Relaxed crystal structures

RaSc2O2 (I4/mmm), relaxed in r2SCAN+rVV10:
{"group": "I4/mmm", "cell": {"a": 3.853, "c": 16.672}, "sites": [["Ra", "2a", 0, 0, 0], ["Sc", "4e", 0, 0, 0.2982], ["O", "4d", 0, 0.5, 0.25]]}
